Relaxed structures from a DFT study of Me2O adsorbed on α-cristobalite SiO2(101) with 4.9 single silanols per nm²

They can include metastable forms and reference structures, such as a clean host or a free molecule. Learned potentials proposed many of the starting structures, and made any amorphous part.

A slab (C2H22O65Si32), relaxed in r2SCAN+rVV10 with the first 40 atoms held:
121
Lattice="12.8567 0 0 -2.0524 12.6918 0 0 0 29" pbc="T T F"
H 7.08 2.814 5
H 3.353 5.987 5
H -0.375 9.16 5
H 8.755 12.333 5
H 1.73 0.184 5.474
H 10.859 3.357 5.474
H 7.132 6.53 5.474
H 3.405 9.703 5.474
O 5.86 1.102 6.332
O 2.133 4.275 6.332
O 11.262 7.448 6.332
O 7.535 10.621 6.332
Si 6.589 2.542 6.355
Si 2.862 5.715 6.355
Si -0.866 8.888 6.355
Si 8.264 12.061 6.355
Si 2.254 0.294 6.843
O 9.267 0.518 6.773
Si 11.383 3.467 6.843
O 5.539 3.691 6.773
Si 7.656 6.64 6.843
O 1.812 6.864 6.773
Si 3.929 9.813 6.843
O 10.941 10.037 6.773
O 0 2.816 6.898
O 9.129 5.989 6.898
O 5.402 9.162 6.898
O 1.675 12.335 6.898
Si 5.232 0.017 7.345
O 2.383 1.84 7.29
Si 1.505 3.19 7.345
O 11.512 5.013 7.29
Si 10.634 6.363 7.345
O 7.785 8.186 7.29
Si 6.907 9.536 7.345
O 4.058 11.358 7.29
O 7.806 2.577 7.414
O 4.078 5.75 7.414
O 0.351 8.923 7.414
O 9.48 12.096 7.414
Si 9.106 1.72 7.855
O 10.408 2.674 7.864
Si 5.377 4.892 7.854
O 6.68 5.847 7.863
Si 1.648 8.064 7.852
O 2.953 9.018 7.864
Si 10.782 11.238 7.852
O -0.775 12.196 7.863
O 5.246 0.67 8.815
O 1.526 3.832 8.823
O 10.67 7.006 8.819
O 6.908 10.161 8.838
O 1.432 7.486 9.344
O 8.923 1.159 9.362
O 5.183 4.32 9.352
O 10.607 10.667 9.354
O 0.047 2.185 10.237
O 9.178 5.355 10.214
Si 9.978 6.765 10.248
O 1.749 11.689 10.235
Si 4.57 0.424 10.251
Si 0.844 3.597 10.259
O 5.443 8.537 10.298
Si 6.254 9.939 10.297
O 3.54 1.625 10.579
O -0.171 4.808 10.585
O 8.968 7.983 10.557
O 5.271 11.169 10.657
Si 9.381 1.385 10.9
Si 5.64 4.54 10.892
Si 1.912 7.69 10.878
Si 11.069 10.891 10.892
O 7.117 3.938 11.144
O 3.372 7.048 11.097
O 10.849 0.774 11.175
O 2.045 9.257 11.245
O -0.316 10.294 11.168
O 9.498 2.954 11.27
O 5.748 6.102 11.272
O -1.685 12.46 11.258
O 5.735 0.471 11.366
Si 12.401 1.148 11.383
O 1.996 3.609 11.395
Si 8.66 4.33 11.366
O 11.122 6.777 11.389
Si 4.899 7.473 11.402
O 7.42 9.912 11.424
Si 1.242 10.649 11.38
Si 3.32 2.741 11.735
Si -0.41 5.92 11.742
Si 8.77 9.069 11.744
O 4.591 3.736 11.829
O 0.853 6.923 11.836
O 10.002 10.115 11.828
Si 4.995 12.312 11.779
O 8.33 0.611 11.856
O -0.208 1.83 12.845
O 8.884 5.05 12.816
O 1.508 11.329 12.837
O 5.007 8.1 12.889
O 2.97 2.006 13.147
H 5.763 8.65 13.138
H 2.428 11.308 13.144
H 0.707 1.802 13.159
H 9.791 5.031 13.152
O -0.76 5.181 13.152
H 8.614 7.342 13.155
O 8.591 8.307 13.166
O 4.591 11.68 13.21
H 3.357 1.137 13.302
H -0.4 4.298 13.291
H 7.681 11.456 13.588
H 5.203 11.073 13.686
O 6.38 10.128 14.423
C 7.551 10.938 14.537
H 8.423 10.312 14.738
H 7.423 11.672 15.339
H 5.199 8.843 15.464
C 6.114 9.409 15.625
H 6.94 8.724 15.837
H 5.987 10.099 16.464

A slab (C2H22O65Si32), relaxed in r2SCAN+rVV10 with the first 40 atoms held:
121
Lattice="12.8567 0 0 -2.0524 12.6918 0 0 0 29" pbc="T T F"
H 7.08 2.814 5
H 3.353 5.987 5
H -0.375 9.16 5
H 8.755 12.333 5
H 1.73 0.184 5.474
H 10.859 3.357 5.474
H 7.132 6.53 5.474
H 3.405 9.703 5.474
O 5.86 1.102 6.332
O 2.133 4.275 6.332
O 11.262 7.448 6.332
O 7.535 10.621 6.332
Si 6.589 2.542 6.355
Si 2.862 5.715 6.355
Si -0.866 8.888 6.355
Si 8.264 12.061 6.355
Si 2.254 0.294 6.843
O 9.267 0.518 6.773
Si 11.383 3.467 6.843
O 5.539 3.691 6.773
Si 7.656 6.64 6.843
O 1.812 6.864 6.773
Si 3.929 9.813 6.843
O 10.941 10.037 6.773
O 0 2.816 6.898
O 9.129 5.989 6.898
O 5.402 9.162 6.898
O 1.675 12.335 6.898
Si 5.232 0.017 7.345
O 2.383 1.84 7.29
Si 1.505 3.19 7.345
O 11.512 5.013 7.29
Si 10.634 6.363 7.345
O 7.785 8.186 7.29
Si 6.907 9.536 7.345
O 4.058 11.358 7.29
O 7.806 2.577 7.414
O 4.078 5.75 7.414
O 0.351 8.923 7.414
O 9.48 12.096 7.414
Si 1.646 8.065 7.85
Si 10.782 11.24 7.85
Si 9.105 1.717 7.854
O 10.407 2.673 7.864
Si 5.377 4.894 7.854
O 6.682 5.846 7.865
O 2.953 9.015 7.865
O -0.774 12.196 7.862
O 5.265 0.656 8.825
O 1.541 3.834 8.822
O 10.633 6.995 8.83
O 6.949 10.152 8.834
O 8.911 1.132 9.348
O 1.401 7.498 9.341
O 10.608 10.672 9.349
O 5.182 4.345 9.365
O 0.058 2.172 10.207
O 5.471 8.488 10.236
O 1.781 11.656 10.229
Si 4.606 0.387 10.267
Si 0.859 3.579 10.254
O 9.2 5.345 10.287
Si 9.985 6.765 10.289
Si 6.283 9.892 10.277
O 3.58 1.587 10.608
O -0.153 4.787 10.593
O 8.981 7.975 10.645
O 5.263 11.108 10.588
Si 9.384 1.337 10.885
Si 5.644 4.531 10.905
Si 1.914 7.676 10.865
Si 11.084 10.899 10.881
O 3.385 7.036 11.008
O 10.864 0.741 11.124
O 7.115 3.921 11.15
O -0.305 10.28 11.137
O -1.645 12.468 11.248
O 9.485 2.903 11.256
O 2.057 9.234 11.272
O 5.765 0.401 11.395
Si 12.407 1.138 11.354
O 2.013 3.57 11.389
Si 8.666 4.287 11.398
O 5.744 6.085 11.351
O 11.168 6.774 11.391
Si 4.898 7.467 11.36
O 7.417 9.895 11.427
Si 1.248 10.627 11.373
Si 3.336 2.712 11.748
Si 5.033 12.219 11.743
O 8.347 0.536 11.837
O 4.598 3.722 11.843
Si -0.383 5.898 11.751
O 0.893 6.89 11.844
Si 8.788 9.105 11.802
O 10.019 10.15 11.825
O -0.234 1.846 12.81
O 5.014 8.213 12.798
O 1.486 11.325 12.83
O 8.845 4.913 12.886
O 4.7 11.463 13.149
H 0.667 1.798 13.16
O 3.001 1.986 13.169
H -0.455 4.231 13.242
H 9.749 5.1 13.172
O -0.716 5.156 13.161
H 4.975 10.538 13.205
H 2.395 11.286 13.159
H 3.319 1.083 13.283
O 8.719 8.471 13.28
H 5.565 7.774 13.483
H 8.082 7.771 13.49
H 6.272 5.185 13.877
O 6.667 7.058 14.567
C 6.396 5.681 14.835
H 7.238 5.23 15.365
H 5.483 5.587 15.431
H 7.053 8.84 15.464
C 6.836 7.817 15.764
H 7.676 7.423 16.342
H 5.925 7.783 16.368

A slab (C2H22O65Si32), relaxed in r2SCAN+rVV10 with the first 40 atoms held:
121
Lattice="12.8567 0 0 -2.0524 12.6918 0 0 0 29" pbc="T T F"
H 7.08 2.814 5
H 3.353 5.987 5
H -0.375 9.16 5
H 8.755 12.333 5
H 1.73 0.184 5.474
H 10.859 3.357 5.474
H 7.132 6.53 5.474
H 3.405 9.703 5.474
O 5.86 1.102 6.332
O 2.133 4.275 6.332
O 11.262 7.448 6.332
O 7.535 10.621 6.332
Si 6.589 2.542 6.355
Si 2.862 5.715 6.355
Si -0.866 8.888 6.355
Si 8.264 12.061 6.355
Si 2.254 0.294 6.843
O 9.267 0.518 6.773
Si 11.383 3.467 6.843
O 5.539 3.691 6.773
Si 7.656 6.64 6.843
O 1.812 6.864 6.773
Si 3.929 9.813 6.843
O 10.941 10.037 6.773
O 0 2.816 6.898
O 9.129 5.989 6.898
O 5.402 9.162 6.898
O 1.675 12.335 6.898
Si 5.232 0.017 7.345
O 2.383 1.84 7.29
Si 1.505 3.19 7.345
O 11.512 5.013 7.29
Si 10.634 6.363 7.345
O 7.785 8.186 7.29
Si 6.907 9.536 7.345
O 4.058 11.358 7.29
O 7.806 2.577 7.414
O 4.078 5.75 7.414
O 0.351 8.923 7.414
O 9.48 12.096 7.414
Si 10.782 11.24 7.847
Si 9.106 1.717 7.853
O 10.406 2.675 7.863
Si 5.376 4.891 7.852
O 6.68 5.845 7.864
Si 1.651 8.065 7.853
O 2.952 9.022 7.864
O -0.774 12.196 7.863
O 5.255 0.661 8.823
O 1.532 3.841 8.819
O 10.62 6.993 8.834
O 6.928 10.176 8.823
O 8.924 1.125 9.345
O 5.165 4.313 9.345
O 10.609 10.666 9.346
O 1.466 7.492 9.353
O 0.04 2.208 10.227
O 5.469 8.516 10.245
O 1.746 11.702 10.249
Si 4.585 0.426 10.265
Si 0.847 3.611 10.254
O 9.185 5.378 10.329
Si 9.972 6.793 10.3
Si 6.257 9.932 10.265
O 3.566 1.633 10.596
O -0.155 4.832 10.581
O 8.981 8.019 10.646
O 5.235 11.144 10.587
Si 9.392 1.353 10.881
Si 5.655 4.516 10.877
Si 1.946 7.707 10.887
Si 11.082 10.914 10.873
O 10.866 0.749 11.147
O 7.116 3.878 11.092
O 3.414 7.095 11.139
O 9.505 2.922 11.227
O 5.787 6.081 11.248
O -0.315 10.289 11.159
O -1.641 12.485 11.221
O 2.061 9.275 11.255
O 5.744 0.442 11.394
Si 12.409 1.153 11.363
O 2.001 3.614 11.388
Si 8.648 4.281 11.402
O 11.164 6.817 11.398
Si 4.965 7.463 11.377
O 7.405 9.957 11.398
Si 1.238 10.656 11.383
Si 3.326 2.755 11.741
Si -0.381 5.94 11.742
Si 5.014 12.265 11.737
O 8.34 0.565 11.829
O 4.596 3.749 11.835
O 0.89 6.938 11.843
Si 8.757 9.152 11.792
O 10.017 10.176 11.832
O -0.207 1.825 12.831
O 5.195 8.133 12.845
O 8.76 4.851 12.911
O 1.469 11.319 12.856
H 0.709 1.813 13.142
O 2.961 2.032 13.156
H 9.634 5.08 13.244
O -0.698 5.207 13.161
H 6.071 8.017 13.234
O 8.514 8.51 13.248
H 2.383 11.296 13.175
O 4.662 11.537 13.153
H 3.377 1.184 13.343
H -0.411 4.294 13.268
H 5.066 10.679 13.321
H -0.758 8.877 13.522
H 9.233 8.641 13.912
H 11.057 10.953 14.194
H 11.61 7.401 14.404
C -1.083 8.473 14.487
O 10.541 9.061 14.888
C 10.666 10.461 15.091
H -0.31 8.666 15.237
H 9.673 10.847 15.313
H -1.522 10.662 15.934

A slab (C2H22O65Si32), relaxed in r2SCAN+rVV10 with the first 40 atoms held:
121
Lattice="12.8567 0 0 -2.0524 12.6918 0 0 0 29" pbc="T T F"
H 7.08 2.814 5
H 3.353 5.987 5
H -0.375 9.16 5
H 8.755 12.333 5
H 1.73 0.184 5.474
H 10.859 3.357 5.474
H 7.132 6.53 5.474
H 3.405 9.703 5.474
O 5.86 1.102 6.332
O 2.133 4.275 6.332
O 11.262 7.448 6.332
O 7.535 10.621 6.332
Si 6.589 2.542 6.355
Si 2.862 5.715 6.355
Si -0.866 8.888 6.355
Si 8.264 12.061 6.355
Si 2.254 0.294 6.843
O 9.267 0.518 6.773
Si 11.383 3.467 6.843
O 5.539 3.691 6.773
Si 7.656 6.64 6.843
O 1.812 6.864 6.773
Si 3.929 9.813 6.843
O 10.941 10.037 6.773
O 0 2.816 6.898
O 9.129 5.989 6.898
O 5.402 9.162 6.898
O 1.675 12.335 6.898
Si 5.232 0.017 7.345
O 2.383 1.84 7.29
Si 1.505 3.19 7.345
O 11.512 5.013 7.29
Si 10.634 6.363 7.345
O 7.785 8.186 7.29
Si 6.907 9.536 7.345
O 4.058 11.358 7.29
O 7.806 2.577 7.414
O 4.078 5.75 7.414
O 0.351 8.923 7.414
O 9.48 12.096 7.414
Si 1.647 8.065 7.846
Si 9.105 1.718 7.854
O 10.408 2.673 7.864
Si 5.375 4.893 7.853
O 6.681 5.844 7.865
O 2.954 9.016 7.866
Si 10.782 11.239 7.853
O -0.774 12.196 7.862
O 5.258 0.657 8.826
O 1.544 3.838 8.819
O 10.637 6.987 8.835
O 6.943 10.157 8.832
O 1.411 7.485 9.333
O 8.914 1.142 9.352
O 5.16 4.331 9.353
O 10.62 10.676 9.358
O 0.08 2.155 10.198
Si 0.863 3.571 10.249
O 1.804 11.643 10.24
Si 4.609 0.385 10.272
O 9.2 5.344 10.297
Si 9.992 6.758 10.297
O 5.518 8.481 10.269
Si 6.295 9.902 10.283
O 3.57 1.57 10.628
O -0.163 4.767 10.588
O 5.268 11.109 10.602
O 8.999 7.978 10.652
Si 9.395 1.347 10.887
Si 5.648 4.513 10.887
Si 1.933 7.658 10.852
Si -1.753 10.893 10.89
O 3.4 7.009 11.007
O 10.875 0.746 11.116
O 7.115 3.88 11.081
O -0.283 10.278 11.146
O 9.497 2.91 11.273
O 5.758 6.065 11.321
O 2.073 9.213 11.266
O -1.639 12.461 11.267
O 5.773 0.41 11.395
Si 12.417 1.135 11.352
O 2.018 3.577 11.383
Si 8.645 4.279 11.393
O 11.173 6.75 11.404
Si 4.918 7.448 11.365
O 7.447 9.929 11.414
Si 1.273 10.611 11.38
Si 3.336 2.714 11.749
Si -0.371 5.878 11.749
Si 5.041 12.232 11.747
O 8.361 0.539 11.837
O 4.606 3.709 11.835
O 0.905 6.875 11.828
Si 8.799 9.115 11.8
O 10.053 10.129 11.84
O -0.229 1.864 12.8
O 5.043 8.186 12.803
O 1.528 11.28 12.846
O 8.737 4.909 12.884
H 2.454 11.292 13.131
H 0.667 1.814 13.16
O 2.979 2.029 13.185
H -0.487 4.19 13.21
O -0.62 5.146 13.179
H 9.605 5.149 13.226
O 4.688 11.496 13.159
O 8.682 8.477 13.279
H 5.079 10.624 13.295
H 3.368 1.169 13.376
H 4.451 7.823 13.51
H 7.925 7.913 13.457
H 2.387 5.523 13.661
H 4.102 5.288 14.096
H 1.379 7.642 14.225
C 3.157 5.727 14.412
O 3.367 7.128 14.552
C 2.186 7.82 14.94
H 2.427 8.881 14.966
H 2.855 5.292 15.37
H 1.868 7.493 15.935
